Relaxed surfaces of BiFeO4 (I41md)

Miller indices refer to the conventional cell with roughly a = 6.7 Å, c = 6.4 Å. A slab's termination, or an adsorbate's site, needn't be the most stable one. Unless it was free, the lattice is the bulk crystal's, which may come from another functional.

A (100) slab with H added as an adsorbate (6 Bi, 6 Fe, 1 H and 24 O atoms, net moment 1 μB), relaxed in r2SCAN+U with the first 12 atoms held:
37
Lattice="6.3809 0 0 0 6.7584 0 0 0 23.9009" pbc="T T F"
O 1.651 0.008 6.024
O 4.6 0 6.072
O 6.221 2.132 7.137
O 6.219 4.625 7.13
Fe 3.098 0 7.233
Bi 6.331 0 7.19
O 3.265 2.072 7.234
O 3.264 4.692 7.228
Bi 1.596 3.381 7.3
Fe 4.696 3.377 7.492
O 4.684 0 8.616
O 1.56 6.754 8.609
O 1.484 3.412 9.385
O 4.77 3.423 9.397
Fe 1.505 0.024 10.624
O 3.082 1.316 10.601
Bi 4.796 0.035 10.668
O 0.047 1.364 10.671
Fe 6.327 3.389 10.724
O 3.09 5.49 10.715
Bi 3.113 3.403 10.76
O 0.019 5.43 10.765
O 4.824 3.257 11.948
O 1.522 3.348 12.136
O 4.649 0.214 12.737
O 1.645 0.16 12.763
Fe 4.787 3.529 13.795
O 3.361 4.776 13.764
O 6.173 4.835 14.01
Fe 3.105 6.674 13.98
Bi 6.311 0.16 14.131
O 6.225 2.225 14.314
O 3.451 2.193 14.415
Bi 1.608 3.651 14.4
H 3.795 1.743 15.212
O 1.734 6.625 15.246
O 4.483 0.008 15.251

A (100) slab with H added as an adsorbate (6 Bi, 6 Fe, 1 H and 24 O atoms, net moment 1 μB), relaxed in r2SCAN+U with the first 12 atoms held:
37
Lattice="6.3809 0 0 0 6.7584 0 0 0 23.9009" pbc="T T F"
O 1.651 0.008 6.024
O 4.6 0 6.072
O 6.221 2.132 7.137
O 6.219 4.625 7.13
Fe 3.098 0 7.233
Bi 6.331 0 7.19
O 3.265 2.072 7.234
O 3.264 4.692 7.228
Bi 1.596 3.381 7.3
Fe 4.696 3.377 7.492
O 4.684 0 8.616
O 1.56 6.754 8.609
O 1.49 3.317 9.39
O 4.785 3.335 9.398
O 0.032 5.362 10.632
O 3.074 5.435 10.633
O 0.016 1.33 10.743
Fe 6.311 3.348 10.704
Bi 3.134 3.358 10.714
Fe 1.487 6.722 10.678
Bi 4.798 6.715 10.681
O 3.093 1.27 10.75
O 4.805 3.445 11.989
O 1.524 3.371 12.094
O 1.562 6.61 12.725
O 4.715 6.568 12.75
Fe 4.69 3.317 13.858
O 6.198 2.131 14.049
Bi 6.368 0.059 14.088
O 3.404 1.935 14.121
Bi 1.706 3.21 14.221
Fe 3.141 6.644 14.218
O 3.341 4.629 14.262
O 6.141 4.611 14.663
O 1.603 0.104 15.345
O 4.755 6.711 15.365
H 5.899 4.811 15.585

A (100) slab with H added as an adsorbate (6 Bi, 6 Fe, 1 H and 24 O atoms, net moment 1 μB), relaxed in r2SCAN+U with the first 12 atoms held:
37
Lattice="6.3809 0 0 0 6.7584 0 0 0 23.9009" pbc="T T F"
O 1.651 0.008 6.024
O 4.6 0 6.072
O 6.221 2.132 7.137
O 6.219 4.625 7.13
Fe 3.098 0 7.233
Bi 6.331 0 7.19
O 3.265 2.072 7.234
O 3.264 4.692 7.228
Bi 1.596 3.381 7.3
Fe 4.696 3.377 7.492
O 4.684 0 8.616
O 1.56 6.754 8.609
O 1.488 3.299 9.375
O 4.775 3.318 9.389
O 0.045 5.361 10.581
O 3.062 5.429 10.596
O 3.1 1.252 10.748
Bi 3.125 3.345 10.731
Fe 6.329 3.342 10.715
Fe 1.488 6.713 10.698
Bi 4.794 6.689 10.682
O 0.004 1.317 10.757
O 4.819 3.559 11.945
O 1.526 3.356 12.095
O 1.551 6.55 12.736
O 4.721 6.475 12.741
O 3.471 1.939 13.835
Fe 4.71 3.408 13.803
O 6.183 2.149 13.888
Bi 6.36 0.074 14.086
Fe 3.193 6.684 14.187
Bi 1.742 3.041 14.297
O 3.259 4.665 14.343
O 6.156 4.631 14.689
O 1.655 0.514 15.249
O 4.754 0.007 15.36
H 5.741 4.889 15.533

A (100) slab with H added as an adsorbate (6 Bi, 6 Fe, 1 H and 24 O atoms, net moment 1 μB), relaxed in r2SCAN+U with the first 12 atoms held:
37
Lattice="6.3809 0 0 0 6.7584 0 0 0 23.9009" pbc="T T F"
O 1.651 0.008 6.024
O 4.6 0 6.072
O 6.221 2.132 7.137
O 6.219 4.625 7.13
Fe 3.098 0 7.233
Bi 6.331 0 7.19
O 3.265 2.072 7.234
O 3.264 4.692 7.228
Bi 1.596 3.381 7.3
Fe 4.696 3.377 7.492
O 4.684 0 8.616
O 1.56 6.754 8.609
O 1.488 3.31 9.386
O 4.775 3.336 9.401
O 3.07 5.428 10.577
Fe 1.499 6.731 10.611
O 3.099 1.255 10.716
Fe 6.335 3.352 10.734
O 0.046 5.386 10.667
Bi 4.788 6.701 10.662
O 0.005 1.316 10.784
Bi 3.124 3.348 10.766
O 4.832 3.516 11.963
O 1.525 3.391 12.129
O 4.612 6.453 12.732
O 1.64 6.574 12.735
O 3.375 1.981 13.692
Fe 4.814 3.235 13.825
Fe 3.101 0.124 13.933
O 6.174 1.91 14.05
Bi 6.312 6.597 14.109
O 6.266 4.547 14.326
Bi 1.643 3.091 14.41
O 3.515 4.404 14.66
O 1.756 0.192 15.203
H 3.891 5.136 15.218
O 4.463 6.696 15.211

A (100) slab with H added as an adsorbate (6 Bi, 6 Fe, 1 H and 24 O atoms, net moment 1 μB), relaxed in r2SCAN+U with the first 12 atoms held:
37
Lattice="6.3809 0 0 0 6.7584 0 0 0 23.9009" pbc="T T F"
O 1.651 0.008 6.024
O 4.6 0 6.072
O 6.221 2.132 7.137
O 6.219 4.625 7.13
Fe 3.098 0 7.233
Bi 6.331 0 7.19
O 3.265 2.072 7.234
O 3.264 4.692 7.228
Bi 1.596 3.381 7.3
Fe 4.696 3.377 7.492
O 4.684 0 8.616
O 1.56 6.754 8.609
O 1.497 3.305 9.399
O 4.772 3.318 9.406
O 0.043 5.361 10.613
O 3.071 5.426 10.608
Fe 1.491 6.714 10.64
Fe 6.316 3.346 10.716
Bi 4.801 6.695 10.655
O 3.1 1.248 10.767
O 0.011 1.32 10.76
Bi 3.126 3.342 10.764
O 4.827 3.536 11.984
O 1.537 3.352 12.154
O 4.681 6.548 12.711
O 1.572 6.563 12.714
O 3.495 2.097 13.821
Fe 4.809 3.324 13.877
Fe 3.157 0.2 13.985
O 6.1 2.031 13.999
Bi 6.335 6.661 14.083
O 6.183 4.516 14.283
Bi 1.586 3.117 14.357
O 3.571 4.55 14.543
H 4.093 5.236 15.1
O 1.63 0.461 15.2
O 4.648 6.657 15.283

A (100) slab with H added as an adsorbate (6 Bi, 6 Fe, 1 H and 24 O atoms, net moment 1 μB), relaxed in r2SCAN+U with the first 12 atoms held:
37
Lattice="6.3809 0 0 0 6.7584 0 0 0 23.9009" pbc="T T F"
O 1.651 0.008 6.024
O 4.6 0 6.072
O 6.221 2.132 7.137
O 6.219 4.625 7.13
Fe 3.098 0 7.233
Bi 6.331 0 7.19
O 3.265 2.072 7.234
O 3.264 4.692 7.228
Bi 1.596 3.381 7.3
Fe 4.696 3.377 7.492
O 4.684 0 8.616
O 1.56 6.754 8.609
O 1.492 3.372 9.38
O 4.789 3.383 9.396
Fe 1.48 0.001 10.656
O 3.072 1.291 10.694
O 0.023 1.351 10.705
Bi 3.141 3.381 10.715
Fe 6.307 3.372 10.719
O 0.022 5.404 10.713
O 3.066 5.466 10.7
Bi 4.787 6.756 10.675
O 1.511 3.366 12.035
O 4.799 3.374 11.997
O 4.673 0.003 12.736
O 1.57 6.755 12.869
Fe 4.727 3.394 13.911
Bi 6.305 0.017 14.124
O 3.353 2.045 14.228
O 6.231 2.111 14.235
Bi 1.639 3.381 14.157
O 3.351 4.72 14.152
Fe 3.212 6.744 14.161
O 6.235 4.655 14.281
O 4.726 6.747 15.388
O 1.649 6.757 15.474
H 1.617 0.013 16.434

A (100) slab with H added as an adsorbate (6 Bi, 6 Fe, 1 H and 24 O atoms), relaxed in r2SCAN+U with the first 12 atoms held:
37
Lattice="6.3809 0 0 0 6.7584 0 0 0 23.9009" pbc="T T F"
O 1.651 0.008 6.024
O 4.6 0 6.072
O 6.221 2.132 7.137
O 6.219 4.625 7.13
Fe 3.098 0 7.233
Bi 6.331 0 7.19
O 3.265 2.072 7.234
O 3.264 4.692 7.228
Bi 1.596 3.381 7.3
Fe 4.696 3.377 7.492
O 4.684 0 8.616
O 1.56 6.754 8.609
O 1.482 3.396 9.39
O 4.784 3.399 9.399
Fe 1.476 0.014 10.683
Bi 4.784 0.011 10.696
O 3.079 1.302 10.681
O 0.006 1.368 10.682
Bi 3.132 3.388 10.703
Fe 6.293 3.387 10.708
O 0.005 5.41 10.721
O 3.081 5.474 10.724
O 4.784 3.36 11.995
O 1.5 3.37 12.051
O 1.57 0.058 12.719
O 4.681 0.054 12.804
Fe 4.688 3.412 13.887
Fe 3.044 0.023 14.132
Bi 6.352 0.029 14.119
O 3.295 4.756 14.143
Bi 1.601 3.417 14.158
O 6.169 4.685 14.222
O 3.307 2.077 14.265
O 6.169 2.143 14.33
O 1.577 0.002 15.365
O 4.663 6.744 15.49
H 4.651 0.826 15.966

A (100) slab (6 Bi, 6 Fe and 24 O atoms), relaxed in r2SCAN+U with the first 12 atoms held:
36
Lattice="6.3809 0 0 0 6.7584 0 0 0 23.9009" pbc="T T F"
O 1.651 0.008 6.024
O 4.6 0 6.072
O 6.221 2.132 7.137
O 6.219 4.625 7.13
Fe 3.098 0 7.233
Bi 6.331 0 7.19
O 3.265 2.072 7.234
O 3.264 4.692 7.228
Bi 1.596 3.381 7.3
Fe 4.696 3.377 7.492
O 4.684 0 8.616
O 1.56 6.754 8.609
O 1.486 3.383 9.383
O 4.784 3.386 9.396
Fe 1.474 0.003 10.699
Bi 4.782 0.003 10.698
O 3.067 1.299 10.695
O 0.008 1.36 10.695
Bi 3.136 3.383 10.698
Fe 6.29 3.382 10.698
O 0.008 5.404 10.702
O 3.067 5.466 10.702
O 1.485 3.379 12.015
O 4.783 3.381 12.001
O 1.558 0.005 12.789
O 4.682 0.008 12.781
Fe 4.693 3.379 13.904
Bi 1.592 3.389 14.098
Fe 3.096 0.005 14.163
Bi 6.328 0.005 14.207
O 3.261 2.077 14.169
O 3.264 4.696 14.163
O 6.219 2.136 14.268
O 6.214 4.632 14.26
O 4.598 0.004 15.326
O 1.649 0.002 15.372

A (100) slab with H2O added as an adsorbate (6 Bi, 6 Fe, 2 H and 25 O atoms), relaxed in r2SCAN+U with the first 12 atoms held:
39
Lattice="6.3809 0 0 0 6.7584 0 0 0 23.9009" pbc="T T F"
O 1.651 0.008 6.024
O 4.6 0 6.072
O 6.221 2.132 7.137
O 6.219 4.625 7.13
Fe 3.098 0 7.233
Bi 6.331 0 7.19
O 3.265 2.072 7.234
O 3.264 4.692 7.228
Bi 1.596 3.381 7.3
Fe 4.696 3.377 7.492
O 4.684 0 8.616
O 1.56 6.754 8.609
O 1.492 3.396 9.381
O 4.785 3.407 9.4
Fe 1.487 0.018 10.669
Bi 4.794 0.015 10.674
O 3.078 1.303 10.66
O 0.031 1.366 10.665
Bi 3.135 3.392 10.721
Fe 6.315 3.382 10.715
O 0.023 5.415 10.733
O 3.077 5.477 10.724
O 4.806 3.326 11.995
O 1.51 3.358 12.047
O 4.706 0.097 12.736
O 1.595 0.083 12.823
Fe 4.742 3.406 13.88
O 3.306 4.727 14.03
Fe 3.228 0.011 14.14
Bi 6.363 0.04 14.119
O 6.299 4.663 14.09
Bi 1.641 3.431 14.215
O 3.26 2.098 14.267
O 6.314 2.162 14.273
O 4.758 6.745 15.33
O 1.676 6.701 15.495
H 1.649 5.895 16.046
O 1.541 3.883 16.25
H 2.259 3.423 16.705

A (100) slab with H2O added as an adsorbate (6 Bi, 6 Fe, 2 H and 25 O atoms), relaxed in r2SCAN+U with the first 12 atoms held:
39
Lattice="6.3809 0 0 0 6.7584 0 0 0 23.9009" pbc="T T F"
O 1.651 0.008 6.024
O 4.6 0 6.072
O 6.221 2.132 7.137
O 6.219 4.625 7.13
Fe 3.098 0 7.233
Bi 6.331 0 7.19
O 3.265 2.072 7.234
O 3.264 4.692 7.228
Bi 1.596 3.381 7.3
Fe 4.696 3.377 7.492
O 4.684 0 8.616
O 1.56 6.754 8.609
O 1.505 3.401 9.383
O 4.798 3.426 9.394
O 6.378 1.38 10.632
Fe 1.471 0.04 10.691
Bi 4.787 0.012 10.694
O 3.086 1.313 10.652
Bi 3.164 3.398 10.701
Fe 6.284 3.387 10.689
O 0.015 5.413 10.735
O 3.066 5.476 10.742
O 1.471 3.298 11.962
O 4.783 3.351 12.055
O 1.531 0.163 12.738
O 4.697 0.098 12.779
O 3.141 4.728 13.942
Bi 1.583 3.366 13.991
Fe 4.682 3.46 14.017
O 6.334 4.649 14.068
Fe 3.079 0.013 14.179
Bi 6.358 0.044 14.168
O 3.198 2.092 14.251
O 6.262 2.189 14.425
O 4.679 6.593 15.342
O 1.605 6.697 15.391
H 4.599 5.041 15.997
O 4.52 4.043 16.09
H 5.222 3.749 16.679

A (100) slab with H2O added as an adsorbate (6 Bi, 6 Fe, 2 H and 25 O atoms), relaxed in r2SCAN+U with the first 12 atoms held:
39
Lattice="6.3809 0 0 0 6.7584 0 0 0 23.9009" pbc="T T F"
O 1.651 0.008 6.024
O 4.6 0 6.072
O 6.221 2.132 7.137
O 6.219 4.625 7.13
Fe 3.098 0 7.233
Bi 6.331 0 7.19
O 3.265 2.072 7.234
O 3.264 4.692 7.228
Bi 1.596 3.381 7.3
Fe 4.696 3.377 7.492
O 4.684 0 8.616
O 1.56 6.754 8.609
O 1.485 3.355 9.393
O 4.77 3.355 9.404
O 0.003 1.343 10.72
O 3.088 1.277 10.725
Bi 3.121 3.367 10.731
Fe 6.298 3.367 10.709
O 0.011 5.389 10.657
O 3.084 5.455 10.658
Fe 1.483 6.74 10.667
Bi 4.789 6.738 10.688
O 4.794 3.437 11.986
O 1.49 3.389 12.07
O 1.587 6.67 12.689
O 4.702 6.652 12.798
Fe 4.689 3.346 13.862
O 3.27 2.008 14.005
O 6.214 2.072 14.068
Bi 0.006 6.717 14.082
Fe 3.055 6.734 14.083
O 3.226 4.655 14.208
Bi 1.603 3.303 14.255
O 6.255 4.593 14.288
O 1.595 0.108 15.342
O 4.685 0.017 15.424
H 4.696 6.017 16.022
O 1.585 3.055 16.288
H 1.604 2.086 16.396

A (100) slab with NH3 added as an adsorbate (6 Bi, 6 Fe, 3 H, 1 N and 24 O atoms), relaxed in r2SCAN+U with the first 12 atoms held:
40
Lattice="6.3809 0 0 0 6.7584 0 0 0 23.9009" pbc="T T F"
O 1.651 0.008 6.024
O 4.6 0 6.072
O 6.221 2.132 7.137
O 6.219 4.625 7.13
Fe 3.098 0 7.233
Bi 6.331 0 7.19
O 3.265 2.072 7.234
O 3.264 4.692 7.228
Bi 1.596 3.381 7.3
Fe 4.696 3.377 7.492
O 4.684 0 8.616
O 1.56 6.754 8.609
O 1.489 3.333 9.381
O 4.792 3.348 9.394
O 0.013 1.341 10.73
O 3.085 1.279 10.738
Bi 3.14 3.361 10.689
Fe 6.304 3.358 10.69
O 0.027 5.375 10.654
O 3.069 5.439 10.654
Fe 1.479 6.734 10.709
Bi 4.793 6.726 10.695
O 1.499 3.381 12.017
O 4.794 3.436 11.993
O 4.704 6.631 12.769
O 1.565 6.654 12.77
Fe 4.723 3.368 13.869
O 3.272 2.035 14.083
O 6.261 2.108 14.125
Bi 1.618 3.32 14.118
Fe 3.15 6.719 14.209
Bi 6.374 6.724 14.169
O 3.238 4.632 14.292
O 6.317 4.569 14.376
O 1.632 0.115 15.431
O 4.722 6.745 15.358
H 1.638 1.666 16.25
N 1.632 2.71 16.382
H 0.81 3.018 16.888
H 2.471 3.029 16.852

A (100) slab with NH3 added as an adsorbate (6 Bi, 6 Fe, 3 H, 1 N and 24 O atoms), relaxed in r2SCAN+U with the first 12 atoms held:
40
Lattice="6.3809 0 0 0 6.7584 0 0 0 23.9009" pbc="T T F"
O 1.651 0.008 6.024
O 4.6 0 6.072
O 6.221 2.132 7.137
O 6.219 4.625 7.13
Fe 3.098 0 7.233
Bi 6.331 0 7.19
O 3.265 2.072 7.234
O 3.264 4.692 7.228
Bi 1.596 3.381 7.3
Fe 4.696 3.377 7.492
O 4.684 0 8.616
O 1.56 6.754 8.609
O 1.503 3.395 9.382
O 4.8 3.414 9.391
Fe 1.468 0.031 10.696
Bi 4.783 0.012 10.698
O 3.078 1.314 10.663
O 6.378 1.378 10.651
Bi 3.166 3.396 10.693
Fe 6.277 3.388 10.689
O 0.01 5.41 10.72
O 3.063 5.473 10.729
O 1.469 3.326 11.951
O 4.769 3.368 12.062
O 1.536 0.11 12.747
O 4.689 0.068 12.78
Bi 1.571 3.376 13.971
Fe 4.677 3.439 14.049
O 3.141 4.721 14.056
Fe 3.082 0.011 14.203
Bi 6.355 0.04 14.176
O 6.318 4.646 14.154
O 3.169 2.088 14.263
O 6.275 2.175 14.361
O 1.598 6.723 15.415
O 4.679 6.672 15.353
N 4.646 3.797 16.203
H 4.601 4.82 16.261
H 3.845 3.386 16.667
H 5.478 3.465 16.674

A (100) slab with NH3 added as an adsorbate (6 Bi, 6 Fe, 3 H, 1 N and 24 O atoms), relaxed in r2SCAN+U with the first 12 atoms held:
40
Lattice="6.3809 0 0 0 6.7584 0 0 0 23.9009" pbc="T T F"
O 1.651 0.008 6.024
O 4.6 0 6.072
O 6.221 2.132 7.137
O 6.219 4.625 7.13
Fe 3.098 0 7.233
Bi 6.331 0 7.19
O 3.265 2.072 7.234
O 3.264 4.692 7.228
Bi 1.596 3.381 7.3
Fe 4.696 3.377 7.492
O 4.684 0 8.616
O 1.56 6.754 8.609
O 1.494 3.336 9.389
O 4.777 3.353 9.402
Fe 1.49 6.742 10.629
O 0.021 1.332 10.739
O 3.093 1.268 10.74
Bi 3.131 3.365 10.749
Fe 6.323 3.359 10.729
O 0.037 5.388 10.673
O 3.073 5.452 10.661
Bi 4.797 6.729 10.662
O 4.822 3.435 11.98
O 1.526 3.369 12.108
O 4.686 6.574 12.735
O 1.569 6.675 12.798
Fe 4.748 3.339 13.868
O 3.431 1.93 14.018
Fe 3.136 6.725 13.976
Bi 6.314 6.681 14.087
O 6.184 2.001 14.151
Bi 1.693 3.252 14.309
O 3.381 4.714 14.253
O 6.214 4.621 14.417
O 1.687 0.138 15.466
O 4.644 0.087 15.599
H 4.316 4.991 16.119
H 1.837 6.302 16.209
N 4.443 5.889 16.585
H 5.27 5.857 17.173

A (100) slab with NH3 added as an adsorbate (6 Bi, 6 Fe, 3 H, 1 N and 24 O atoms), relaxed in r2SCAN+U with the first 12 atoms held:
40
Lattice="6.3809 0 0 0 6.7584 0 0 0 23.9009" pbc="T T F"
O 1.651 0.008 6.024
O 4.6 0 6.072
O 6.221 2.132 7.137
O 6.219 4.625 7.13
Fe 3.098 0 7.233
Bi 6.331 0 7.19
O 3.265 2.072 7.234
O 3.264 4.692 7.228
Bi 1.596 3.381 7.3
Fe 4.696 3.377 7.492
O 4.684 0 8.616
O 1.56 6.754 8.609
O 1.487 3.358 9.389
O 4.778 3.36 9.404
O 0.015 1.343 10.724
O 3.073 1.281 10.725
Bi 3.128 3.37 10.722
Fe 6.308 3.371 10.712
O 0.024 5.395 10.673
O 3.066 5.458 10.672
Fe 1.479 6.744 10.692
Bi 4.785 6.742 10.68
O 4.802 3.429 11.989
O 1.507 3.387 12.062
O 4.698 6.673 12.742
O 1.584 6.688 12.823
Fe 4.734 3.37 13.869
O 3.302 2.036 14.064
O 6.275 2.108 14.105
Fe 3.222 6.742 14.149
Bi 6.352 6.739 14.122
Bi 1.643 3.338 14.226
O 3.275 4.676 14.229
O 6.305 4.611 14.3
O 4.753 0.012 15.348
O 1.666 0.065 15.5
H 1.651 0.907 16.012
N 1.61 2.856 16.342
H 0.785 3.319 16.722
H 2.41 3.336 16.752

A (100) slab with CO added as an adsorbate (6 Bi, 1 C, 6 Fe and 25 O atoms), relaxed in r2SCAN+U with the first 12 atoms held:
38
Lattice="6.3809 0 0 0 6.7584 0 0 0 23.9009" pbc="T T F"
O 1.651 0.008 6.024
O 4.6 0 6.072
O 6.221 2.132 7.137
O 6.219 4.625 7.13
Fe 3.098 0 7.233
Bi 6.331 0 7.19
O 3.265 2.072 7.234
O 3.264 4.692 7.228
Bi 1.596 3.381 7.3
Fe 4.696 3.377 7.492
O 4.684 0 8.616
O 1.56 6.754 8.609
O 1.498 3.369 9.383
O 4.801 3.386 9.395
Fe 1.472 0.005 10.708
O 3.079 1.302 10.693
O 0.007 1.366 10.68
Bi 3.159 3.382 10.686
Fe 6.289 3.374 10.688
O 0.014 5.392 10.694
O 3.068 5.456 10.7
Bi 4.788 6.754 10.697
O 1.481 3.358 11.977
O 4.777 3.378 12.05
O 1.543 0.022 12.747
O 4.696 6.755 12.772
Bi 1.582 3.348 14.01
Fe 4.691 3.412 13.979
Bi 6.363 0.006 14.181
O 3.195 2.061 14.222
O 3.178 4.68 14.155
Fe 3.101 6.743 14.223
O 6.267 2.143 14.275
O 6.314 4.608 14.259
O 4.686 6.698 15.337
O 1.609 6.755 15.406
C 4.699 3.518 16.404
O 4.742 3.621 17.52

A (100) slab with CO added as an adsorbate (6 Bi, 1 C, 6 Fe and 25 O atoms), relaxed in r2SCAN+U with the first 12 atoms held:
38
Lattice="6.3809 0 0 0 6.7584 0 0 0 23.9009" pbc="T T F"
O 1.651 0.008 6.024
O 4.6 0 6.072
O 6.221 2.132 7.137
O 6.219 4.625 7.13
Fe 3.098 0 7.233
Bi 6.331 0 7.19
O 3.265 2.072 7.234
O 3.264 4.692 7.228
Bi 1.596 3.381 7.3
Fe 4.696 3.377 7.492
O 4.684 0 8.616
O 1.56 6.754 8.609
O 1.505 3.325 9.373
O 4.781 3.339 9.391
O 0.034 5.378 10.612
Fe 1.466 6.736 10.629
O 0.009 1.334 10.713
Bi 3.148 3.359 10.723
Fe 6.329 3.355 10.7
O 3.062 5.451 10.687
Bi 4.798 6.713 10.694
O 3.09 1.26 10.782
O 1.521 3.382 12.024
O 4.839 3.501 11.963
O 1.404 6.618 12.824
O 4.699 6.552 12.796
Fe 3.011 6.678 13.741
Fe 4.806 3.376 13.846
O 3.396 1.975 13.851
O 6.291 2.083 13.964
Bi 1.678 3.225 14.193
O 3.277 4.653 14.216
O 0.027 4.5 14.445
Bi 6.263 6.714 14.364
O 2.045 0.302 15.43
O 1.896 2.443 16.196
C 2.484 1.257 16.297
O 3.343 1.018 17.106

A (100) slab with CO added as an adsorbate (6 Bi, 1 C, 6 Fe and 25 O atoms), relaxed in r2SCAN+U with the first 12 atoms held:
38
Lattice="6.3809 0 0 0 6.7584 0 0 0 23.9009" pbc="T T F"
O 1.651 0.008 6.024
O 4.6 0 6.072
O 6.221 2.132 7.137
O 6.219 4.625 7.13
Fe 3.098 0 7.233
Bi 6.331 0 7.19
O 3.265 2.072 7.234
O 3.264 4.692 7.228
Bi 1.596 3.381 7.3
Fe 4.696 3.377 7.492
O 4.684 0 8.616
O 1.56 6.754 8.609
O 1.485 3.401 9.382
O 4.79 3.4 9.397
Fe 1.469 0.013 10.722
Bi 4.785 0.016 10.703
O 3.065 1.311 10.676
O 0.013 1.376 10.665
Bi 3.139 3.389 10.683
Fe 6.294 3.387 10.689
O 0.006 5.404 10.713
O 3.072 5.467 10.725
O 4.783 3.345 12.015
O 1.49 3.371 12.006
O 1.551 0.055 12.762
O 4.697 0.077 12.777
Fe 4.71 3.374 13.897
Bi 1.6 3.426 14.078
O 3.253 4.7 14.149
Fe 3.12 0.018 14.231
Bi 6.368 0.028 14.189
O 6.263 4.633 14.202
O 3.209 2.106 14.277
O 6.299 2.18 14.353
O 4.699 0.006 15.348
O 1.619 6.664 15.414
C 1.662 4.087 16.734
O 1.747 4.421 17.801

A (100) slab with CO added as an adsorbate (6 Bi, 1 C, 6 Fe and 25 O atoms), relaxed in r2SCAN+U with the first 12 atoms held:
38
Lattice="6.3809 0 0 0 6.7584 0 0 0 23.9009" pbc="T T F"
O 1.651 0.008 6.024
O 4.6 0 6.072
O 6.221 2.132 7.137
O 6.219 4.625 7.13
Fe 3.098 0 7.233
Bi 6.331 0 7.19
O 3.265 2.072 7.234
O 3.264 4.692 7.228
Bi 1.596 3.381 7.3
Fe 4.696 3.377 7.492
O 4.684 0 8.616
O 1.56 6.754 8.609
O 1.492 3.385 9.383
O 4.795 3.387 9.397
Fe 1.463 0.004 10.715
Bi 4.78 0.003 10.702
O 3.066 1.304 10.693
O 0.001 1.368 10.68
Bi 3.152 3.382 10.687
Fe 6.281 3.381 10.691
O 0.003 5.396 10.693
O 3.065 5.459 10.705
O 1.477 3.369 11.978
O 4.77 3.376 12.051
O 1.54 0.022 12.751
O 4.686 0.017 12.777
Bi 1.576 3.371 14.013
Fe 4.684 3.389 13.981
Fe 3.092 0.001 14.222
Bi 6.355 0.003 14.183
O 3.19 2.071 14.21
O 6.287 4.617 14.243
O 3.176 4.693 14.166
O 6.272 2.148 14.28
O 4.675 6.731 15.341
O 1.601 6.756 15.407
C 4.658 3.52 16.414
O 4.618 3.626 17.53
